Relaxed point defects in GaAl3P4 (P-43m)

Each is one defect in a periodic cell, named by the atoms that it adds and removes. Nearby atoms may have rearranged, and its site needn't be the most stable one. Unless it was free, the lattice is the bulk crystal's, which may come from another functional.

One Ga vacancy (Al18Ga5P24, charge -1, atomic moments summing to 1 μB), relaxed in r2SCAN:
47
Lattice="-5.4738 -5.4738 5.4738 -5.4738 5.4738 5.4738 -5.4738 0 -10.9475" pbc="T T T"
P -6.853 1.351 -6.853
Al -8.192 -2.749 -5.517
Ga -5.464 -0.01 -5.503
Al -8.228 2.777 -5.537
P -9.512 -4.085 -4.101
P -6.841 -1.371 -4.124
P -9.569 1.394 -4.132
P -4.095 1.352 -4.109
Al -10.963 -2.773 -2.77
Al -8.221 0.006 -2.764
Al -10.973 2.796 -2.814
Al -13.69 -0.042 -2.707
Al -2.739 -0.019 -2.714
P -9.571 -1.386 -1.392
P -4.117 -1.397 -1.368
P -12.284 1.375 -1.41
P -6.842 1.356 -1.377
P -9.564 4.088 -1.389
P -15.061 -1.284 -1.312
Al -8.207 -2.742 -0.002
Ga -10.948 -0.005 -0.019
Ga -5.465 -0.007 0.012
Al -8.206 2.728 -0.002
P -1.365 -1.293 1.316
P -12.297 -1.397 1.359
P -6.84 -1.387 1.387
P -9.571 1.356 1.372
P -4.132 1.377 1.403
P -6.85 4.091 1.384
Al -10.929 -2.745 2.736
Al -13.672 -0.024 2.711
Al -2.729 -0.035 2.703
Al -10.959 2.728 2.73
Al -5.457 -2.778 2.768
Al -8.193 0.004 2.758
Al -5.437 2.801 2.81
P -6.895 -4.097 4.109
P -9.574 -1.371 4.118
P -4.105 -1.366 4.102
P -12.32 1.354 4.103
P -6.845 1.395 4.123
Al -8.221 -2.752 5.505
Ga -10.951 -0.01 5.496
Ga -5.472 -0.001 5.471
Al -8.192 2.771 5.525
P -6.839 -1.366 6.838
P -9.564 1.35 6.85

One Ga vacancy (Al18Ga5P24, charge +1), loosely relaxed in r2SCAN:
47
Lattice="-5.4738 -5.4738 5.4738 -5.4738 5.4738 5.4738 -5.4738 0 -10.9475" pbc="T T T"
Al -8.191 -0.011 -8.173
P -6.796 1.408 -6.885
P -9.542 -1.45 -6.752
Ga -10.943 -0.008 -5.469
Ga -5.486 0.019 -5.477
Al -8.218 2.773 -5.467
Al -8.241 -2.806 -5.235
P -12.238 -1.441 -4.068
P -6.82 -1.345 -4.069
P -9.576 1.376 -4.101
Al -10.722 -2.786 -2.765
Al -2.782 -0.023 -2.767
Al -13.655 -0.006 -2.711
Al -8.184 0.032 -2.72
Al -10.947 2.773 -2.748
P -9.591 4.227 -1.465
P -6.813 -4.077 -1.357
P -4.113 -1.361 -1.362
P -6.838 1.4 -1.356
P -9.514 -1.352 -1.343
P -12.354 1.408 -1.322
Al -8.235 2.798 -0.065
Al -8.171 -2.734 0.034
Ga -10.941 0.011 -0.018
Ga -5.482 -0.002 0.019
P -9.563 1.398 1.339
P -6.869 4.115 1.342
P -9.602 -4.065 1.378
P -6.807 -1.401 1.425
P -12.386 -1.264 1.365
P -4.103 1.351 1.412
Al -13.751 0.272 2.647
Al -10.986 -2.683 2.738
Al -8.215 -0.007 2.716
Al -10.926 2.747 2.742
Al -5.548 2.711 2.706
Al -5.419 -2.786 2.78
P -6.821 -4.229 4.133
P -9.541 -1.398 4.109
P -6.854 1.335 4.099
P -4.226 4.118 4.109
Al -8.239 2.703 5.422
P -5.511 5.424 5.448
Al -8.183 -2.777 5.517
Ga -10.933 -0.024 5.462
P -6.846 4.115 6.731
P -9.546 1.341 6.847

One Ga vacancy (Al18Ga5P24, atomic moments summing to 1.4 μB), loosely relaxed in r2SCAN:
47
Lattice="-5.4738 -5.4738 5.4738 -5.4738 5.4738 5.4738 -5.4738 0 -10.9475" pbc="T T T"
Al -8.208 0.032 -8.205
P -6.841 1.381 -6.826
Al -8.211 -2.741 -5.497
Ga -5.471 -0.007 -5.466
Al -8.21 2.747 -5.448
P -9.56 -4.084 -4.095
P -12.318 -1.359 -4.099
P -6.848 -1.379 -4.105
P -9.568 1.359 -4.102
Al -10.962 -2.744 -2.747
Al -8.204 -0.008 -2.738
Al -2.728 -0.01 -2.729
Al -10.91 2.745 -2.742
Al -5.469 2.731 -2.732
P -15.01 -1.398 -1.409
P -9.566 -1.384 -1.38
P -4.118 -1.369 -1.38
P -12.302 1.381 -1.383
P -6.843 1.364 -1.367
P -9.567 4.111 -1.363
Al -8.208 -2.748 -0.003
Ga -10.938 -0.007 -0.012
Ga -5.477 -0.007 0.006
Al -8.207 2.737 -0.003
P -9.572 -4.103 1.375
P -12.298 -1.368 1.374
P -6.848 -1.384 1.375
P -1.415 -1.411 1.414
P -9.571 1.365 1.362
P -4.114 1.381 1.378
P -6.846 4.112 1.357
Al -5.45 -2.742 2.74
Al -13.688 -0.009 2.722
Al -8.211 -0.008 2.732
Al -10.948 2.73 2.726
Al -5.501 2.748 2.739
P -6.856 -4.082 4.087
P -9.565 -1.381 4.099
P -4.094 -1.362 4.095
P -12.318 1.37 4.093
P -6.847 1.359 4.095
Al -8.207 2.743 5.44
Al -8.201 -2.74 5.493
Ga -10.942 -0.008 5.459
Ga -5.47 0.001 5.469
P -9.574 1.379 6.824
Al -8.207 0.03 8.201

One Ga vacancy (Al18Ga5P24, charge +3), loosely relaxed in r2SCAN:
47
Lattice="-5.4738 -5.4738 5.4738 -5.4738 5.4738 5.4738 -5.4738 0 -10.9475" pbc="T T T"
P -6.89 1.36 -6.814
Al -7.921 -2.448 -5.759
P -10.924 -5.438 -5.442
Ga -5.442 0.054 -5.428
Al -8.281 2.765 -5.449
P -6.821 -1.353 -4.073
P -9.582 1.361 -4.107
Al -10.93 2.766 -2.812
Al -2.74 -0.062 -2.731
Al -8.21 0.026 -2.742
Al -5.461 2.708 -2.723
Al -11.227 -2.456 -2.452
P -9.525 -1.371 -1.355
P -4.136 -1.368 -1.371
P -12.292 1.359 -1.417
P -6.852 1.361 -1.368
P -9.633 4.111 -1.367
P -6.808 -4.088 -1.349
Al -8.197 -2.764 0.037
Ga -10.897 0.041 0.014
Ga -5.494 -0.016 0.017
Al -8.209 2.722 -0.005
P -12.293 -1.377 1.321
P -6.854 4.109 1.339
P -9.547 -4.106 1.404
P -6.838 -1.41 1.396
P -9.551 1.366 1.38
P -4.142 1.39 1.382
Al -5.466 -2.791 2.74
Al -8.205 -0.038 2.736
Al -2.75 0.04 2.677
Al -10.917 2.717 2.727
Al -5.551 2.735 2.727
Al -13.402 -0.273 3.009
P -9.555 -1.409 4.099
P -4.129 -1.359 4.075
P -6.862 1.346 4.095
P -6.789 -4.225 4.163
P -4.239 4.165 4.151
Al -8.222 2.739 5.406
Al -8.218 -2.79 5.487
Ga -10.896 -0.035 5.486
Ga -5.48 0.04 5.471
P -6.806 4.169 6.718
P -6.878 -1.356 6.825
P -9.564 1.392 6.82
Al -8.276 0.034 8.207

One Ga vacancy (Al18Ga5P24, charge +2, atomic moments summing to 0.3 μB), loosely relaxed in r2SCAN:
47
Lattice="-5.4738 -5.4738 5.4738 -5.4738 5.4738 5.4738 -5.4738 0 -10.9475" pbc="T T T"
P -5.478 0.003 -10.938
P -9.576 -1.396 -6.825
P -6.859 1.377 -6.838
Al -8.075 -2.628 -5.526
Ga -10.946 0.015 -5.472
Ga -5.457 0.036 -5.456
Al -8.253 2.767 -5.453
P -12.314 -1.387 -4.103
P -6.81 -1.345 -4.074
P -9.577 1.364 -4.103
Al -10.934 2.766 -2.781
Al -8.195 0.023 -2.734
Al -2.756 -0.044 -2.75
Al -5.483 2.741 -2.728
Al -11.029 -2.596 -2.583
P -4.12 -1.366 -1.366
P -12.309 1.379 -1.384
P -6.846 1.376 -1.362
P -9.61 4.155 -1.408
P -9.518 -1.357 -1.342
Al -8.181 -2.754 0.032
Ga -10.92 0.027 0.001
Ga -5.488 -0.01 0.016
Al -8.219 2.756 -0.031
P -12.325 -1.339 1.341
P -6.856 4.107 1.344
P -9.568 -4.088 1.39
P -6.827 -1.401 1.407
P -9.559 1.382 1.363
P -4.124 1.375 1.393
Al -8.212 -0.021 2.728
Al -2.74 0.016 2.721
Al -10.924 2.731 2.738
Al -5.544 2.727 2.725
Al -5.448 -2.783 2.754
Al -13.577 -0.019 2.818
P -6.804 -4.221 4.145
P -9.55 -1.403 4.102
P -6.855 1.341 4.099
P -12.276 1.385 4.127
P -4.224 4.151 4.136
Al -8.224 2.724 5.417
Al -8.206 -2.784 5.494
Ga -10.912 -0.033 5.476
P -6.823 4.145 6.734
P -9.556 1.373 6.834
Al -8.233 0.022 8.219
